Relaxed surfaces of NaBaTaReO6 (P4/nmm)

Miller indices refer to the conventional cell with roughly a = 5.6 Å, c = 8.0 Å. A slab's termination, or an adsorbate's site, needn't be the most stable one. Unless it was free, the lattice is the bulk crystal's, which may come from another functional.

A (112) slab (8 Ba, 8 Na, 48 O, 8 Re and 8 Ta atoms, net moment 0.7 μB), relaxed in r2SCAN with the first 47 atoms held:
80
Lattice="7.9849 0 0 0 11.3072 0 0 0 29.9275" pbc="T T F"
Na 0 1.462 12.117
Na 3.992 1.462 12.117
Ba 0 7.115 12.117
Ba 3.992 7.115 12.117
Re 1.996 9.959 12.134
O 4.003 9.958 12.133
O 7.975 9.958 12.133
Ta 5.989 10.025 12.2
O 1.996 0.041 13.517
O 5.989 0.069 13.544
O 1.996 2.859 13.519
O 5.989 2.87 13.508
O 1.996 5.725 13.547
O 5.989 5.692 13.514
O 5.989 8.558 13.542
O 1.996 8.547 13.554
Ta 1.996 1.392 14.861
O 0.01 1.46 14.929
O 3.982 1.46 14.929
Re 5.989 1.459 14.927
Ba 0 4.302 14.944
Ba 3.992 4.302 14.944
Na 0 9.956 14.944
Na 3.992 9.956 14.944
O 0.01 7.145 14.96
O 3.982 7.145 14.96
Re 5.989 7.146 14.961
Ta 1.996 7.212 15.027
O 5.989 0.046 16.346
O 1.996 0.057 16.335
O 1.996 2.879 16.341
O 5.989 8.536 16.344
O 5.989 2.912 16.374
O 1.996 5.745 16.369
O 5.989 5.734 16.38
O 1.996 8.563 16.371
Ta 5.989 9.886 17.688
Ba 0 1.489 17.771
Ba 3.992 1.489 17.771
Re 1.996 4.333 17.787
O 4.003 4.332 17.786
O 7.975 4.332 17.786
Na 0 7.143 17.771
Na 3.992 7.143 17.771
Re 1.996 9.953 17.754
O 4.003 9.954 17.755
O 7.975 9.954 17.755
O 1.996 2.687 8.193
Na 0.255 4.108 9.545
Na 3.738 4.108 9.545
Ta 1.996 1.526 9.57
O 4.064 1.296 9.672
O 7.913 1.296 9.672
Re 5.989 1.094 9.894
O 5.989 10.612 10.241
O 5.989 2.883 10.514
O 1.996 5.521 10.704
O 5.989 5.706 10.793
O 1.996 11.279 10.838
O 1.996 2.772 10.909
O 1.996 8.582 10.998
Ta 5.989 4.279 12.011
O 4.007 4.25 12.109
O 7.971 4.25 12.109
Re 1.996 4.3 12.135
Ta 5.989 4.35 18.034
O 5.989 2.816 19.038
O 5.989 8.324 18.969
O 1.996 11.296 19.214
O 1.996 5.551 19.304
O 5.989 5.722 19.333
O 1.996 8.615 19.272
O 5.989 11.056 19.282
Ta 1.996 7.071 20.329
O 0.049 7.263 20.583
O 3.944 7.263 20.583
Re 5.989 7.293 20.555
Ba 4.041 10.058 20.569
Ba 7.937 10.058 20.569
O 5.989 8.675 21.796

A (101) slab (12 Ba, 12 Na, 72 O, 12 Re and 12 Ta atoms), relaxed in r2SCAN:
120
Lattice="11.286 0 0 5.6366 9.8021 0 0 0 29.615" pbc="T T F"
O 6.707 6.066 8.3
O 12.353 6.066 8.299
Na 4.414 6.72 8.309
Na 10.057 6.711 8.317
Ba 1.478 0.624 8.834
Ba 7.12 0.623 8.833
Re 7.261 4.422 8.851
Re 12.905 4.422 8.851
O 4.164 1.162 9.004
O 9.806 1.165 9.003
O 3.355 3.868 8.988
O 8.998 3.872 8.99
O 8.463 8.031 9.128
O 14.106 8.032 9.128
O 5.759 8.314 9.174
O 11.401 8.311 9.175
O 6.044 3.188 9.349
O 11.686 3.189 9.35
Ta 7.033 7.245 10.007
Ta 12.677 7.244 10.007
Ta 4.269 2.499 10.268
Ta 9.911 2.5 10.268
O 2.713 1.805 11.211
O 8.355 1.806 11.211
Ba 9.88 8.955 11.173
Ba 15.522 8.955 11.173
O 5.643 6.493 11.319
O 11.287 6.492 11.319
O 5.543 1.581 11.406
O 11.186 1.581 11.405
O 8.481 6.441 11.431
O 14.124 6.441 11.431
O 7.132 8.981 11.364
O 12.775 8.982 11.364
O 4.338 4.082 11.578
O 9.981 4.082 11.579
Na 6.975 4.144 11.772
Na 12.619 4.144 11.772
Re 1.42 0.879 12.48
Re 7.063 0.879 12.48
Re 4.232 5.702 12.485
Re 9.875 5.702 12.485
O 2.924 0.152 13.601
O 8.567 0.152 13.601
O 6.995 2.519 13.618
O 12.638 2.519 13.617
Ba 7.069 7.391 13.611
O 9.886 7.409 13.612
Ba 12.712 7.391 13.611
O 15.53 7.409 13.612
O 0.089 0.036 13.687
O 5.732 0.036 13.687
Na 4.259 2.513 13.683
Na 9.901 2.513 13.683
O 2.831 4.89 13.729
O 8.474 4.89 13.729
O 5.672 5.015 13.712
O 11.315 5.015 13.712
Ta 7.049 4.028 14.816
Ta 12.692 4.028 14.816
Ta 9.892 9.136 14.799
Ta 15.535 9.136 14.799
Na 1.403 0.848 15.932
Na 7.047 0.848 15.932
O 5.573 3.325 15.928
O 11.216 3.325 15.928
O 5.627 8.148 15.903
O 11.27 8.148 15.903
O 8.468 8.273 15.886
O 14.111 8.273 15.886
O 4.31 0.842 15.998
O 9.953 0.842 15.997
O 2.738 3.209 16.014
O 8.381 3.209 16.014
Ba 4.23 5.772 16.004
O 7.055 5.754 16.003
Ba 9.873 5.772 16.004
O 12.698 5.754 16.003
Re 4.242 2.482 17.135
Re 9.885 2.482 17.135
Re 7.067 7.461 17.13
Re 12.71 7.461 17.13
Na 9.966 9.019 17.843
Na 15.61 9.02 17.843
O 6.96 9.081 18.037
O 12.603 9.082 18.036
O 5.762 1.781 18.21
O 11.405 1.78 18.209
O 8.46 6.723 18.184
O 14.103 6.723 18.184
O 4.167 4.182 18.251
O 9.81 4.182 18.251
O 5.655 6.67 18.296
O 11.298 6.671 18.296
O 2.949 1.556 18.404
O 8.593 1.555 18.404
Ba 7.062 4.208 18.442
Ba 12.705 4.208 18.442
Ta 1.393 0.862 19.347
Ta 7.037 0.861 19.347
Ta 4.266 5.918 19.608
Ta 9.908 5.919 19.608
O 5.262 0.172 20.265
O 10.904 0.173 20.266
O 5.54 4.85 20.441
O 11.183 4.852 20.44
O 8.478 5.131 20.487
O 14.121 5.132 20.487
O 1.498 2.199 20.611
O 7.142 2.196 20.612
O 7.943 9.295 20.627
O 13.586 9.291 20.625
Ba 4.184 2.737 20.781
Ba 9.828 2.738 20.782
Re 9.679 8.742 20.764
Re 15.323 8.741 20.764
Na 6.884 6.444 21.306
Na 12.528 6.452 21.298
O 4.592 7.097 21.315
O 10.232 7.098 21.316

A (001) slab (8 Ba, 8 Na, 48 O, 8 Re and 8 Ta atoms), relaxed in r2SCAN with the first 40 atoms held:
80
Lattice="7.9759 0 0 0 7.9849 0 0 0 29.8274" pbc="T T F"
Na 1.994 0 11.931
Na 5.982 0 11.931
O 0 1.996 11.912
Na 1.994 3.992 11.931
Na 5.982 3.992 11.931
O 3.988 5.989 11.912
O 3.988 1.996 11.95
O 0 5.989 11.95
Ta 0 1.996 13.817
Ta 3.988 5.989 13.817
O 0 0.01 13.913
O 1.986 1.996 13.91
Re 3.988 1.996 13.911
O 5.99 1.996 13.91
O 0 3.982 13.913
O 3.988 4.003 13.913
Re 0 5.989 13.911
O 2.002 5.989 13.91
O 5.974 5.989 13.91
O 3.988 7.975 13.913
Ba 1.994 0 15.938
Ba 5.982 0 15.938
O 0 1.996 15.915
Ba 1.994 3.992 15.938
Ba 5.982 3.992 15.938
O 3.988 5.989 15.915
O 3.988 1.996 15.962
O 0 5.989 15.962
O 3.988 0.01 17.964
Re 0 1.996 17.966
O 2.002 1.996 17.967
O 5.974 1.996 17.967
O 0 4.003 17.964
O 3.988 3.982 17.964
O 1.986 5.989 17.967
Re 3.988 5.989 17.966
O 5.99 5.989 17.967
O 0 7.975 17.964
Ta 3.988 1.996 18.06
Ta 0 5.989 18.06
O 0 1.996 7.9
O 3.988 5.989 7.9
Ba 1.994 0 8
Ba 5.982 0 8
O 3.988 1.996 7.976
Ba 1.994 3.992 8
Ba 5.982 3.992 8
O 0 5.989 7.976
O 3.988 0.009 9.922
Re 0 1.996 9.925
O 2.001 1.996 9.924
O 5.975 1.996 9.924
O 0 4.002 9.922
O 3.988 3.983 9.922
O 1.987 5.989 9.924
Re 3.988 5.989 9.925
O 5.989 5.989 9.924
O 0 7.976 9.922
Ta 3.988 1.996 10.015
Ta 0 5.989 10.015
O 0 1.996 19.937
O 3.988 5.989 19.937
O 3.988 1.996 19.998
O 0 5.989 19.998
Na 1.994 0 20.297
Na 5.982 0 20.297
Na 1.994 3.992 20.297
Na 5.982 3.992 20.297
Ta 0 1.996 21.773
Ta 3.988 5.989 21.772
O 1.979 1.996 21.946
Re 3.988 1.996 21.879
O 5.997 1.996 21.946
Re 0 5.989 21.878
O 2.009 5.989 21.946
O 5.967 5.989 21.946
O 0 0.021 21.961
O 0 3.972 21.961
O 3.988 4.013 21.961
O 3.988 7.964 21.961

A (110) slab (8 Ba, 8 Na, 48 O, 8 Re and 8 Ta atoms, net moment 0.7 μB), relaxed in r2SCAN with the first 40 atoms held:
80
Lattice="7.9849 0 0 0 8.0148 0 0 0 29.7657" pbc="T T F"
Na 0 0 11.896
Na 3.992 0 11.896
O 1.996 1.979 11.888
O 5.989 1.979 11.904
Ba 0 4.007 11.896
Ba 3.992 4.007 11.896
O 1.996 6.036 11.904
O 5.989 6.036 11.888
O 1.996 0.019 13.89
Ta 5.989 1.886 13.89
Re 1.996 1.98 13.89
O 4.003 1.982 13.89
O 7.975 1.982 13.89
O 1.996 4.031 13.89
O 5.989 3.984 13.89
O 0.01 6.033 13.89
O 3.982 6.033 13.89
Re 5.989 6.035 13.89
Ta 1.996 6.129 13.89
O 5.989 7.996 13.89
Na 0 0 15.884
Na 3.992 0 15.884
O 1.996 1.979 15.892
O 5.989 1.979 15.876
Ba 0 4.007 15.884
Ba 3.992 4.007 15.884
O 1.996 6.036 15.876
O 5.989 6.036 15.892
O 5.989 0.019 17.878
Ta 1.996 1.886 17.878
O 0.01 1.982 17.878
O 3.982 1.982 17.878
Re 5.989 1.98 17.878
O 1.996 3.984 17.878
O 5.989 4.031 17.878
Re 1.996 6.035 17.878
O 4.003 6.033 17.878
O 7.975 6.033 17.878
Ta 5.989 6.129 17.878
O 1.996 7.996 17.878
O 1.996 2.113 7.933
O 5.989 2.123 7.938
Ba 0 4.007 7.863
Ba 3.992 4.007 7.863
O 1.996 5.892 7.938
O 5.989 5.902 7.933
Na 0 0 8.271
Na 3.992 0 8.271
O 5.989 0.016 9.828
Ta 1.996 1.914 9.826
Ta 5.989 6.101 9.826
O 1.996 7.999 9.828
O 0.005 2 9.881
O 3.987 2 9.881
Re 5.989 1.998 9.85
O 1.996 3.994 9.927
O 5.989 4.021 9.927
Re 1.996 6.017 9.85
O 3.998 6.015 9.881
O 7.98 6.015 9.881
O 1.996 1.956 19.922
O 5.989 1.95 19.894
Ba 0 4.007 19.919
Ba 3.992 4.007 19.919
O 1.996 6.065 19.894
O 5.989 6.059 19.922
Na 0 0 19.993
Na 3.992 0 19.993
Ta 5.989 1.924 21.754
Re 1.996 1.998 21.821
Re 5.989 6.017 21.821
Ta 1.996 6.091 21.754
O 5.989 0.001 21.938
O 4.017 1.989 21.904
O 7.96 1.989 21.904
O 1.996 4.048 21.87
O 5.989 3.967 21.87
O 0.025 6.026 21.904
O 3.968 6.026 21.904
O 1.996 8.014 21.938
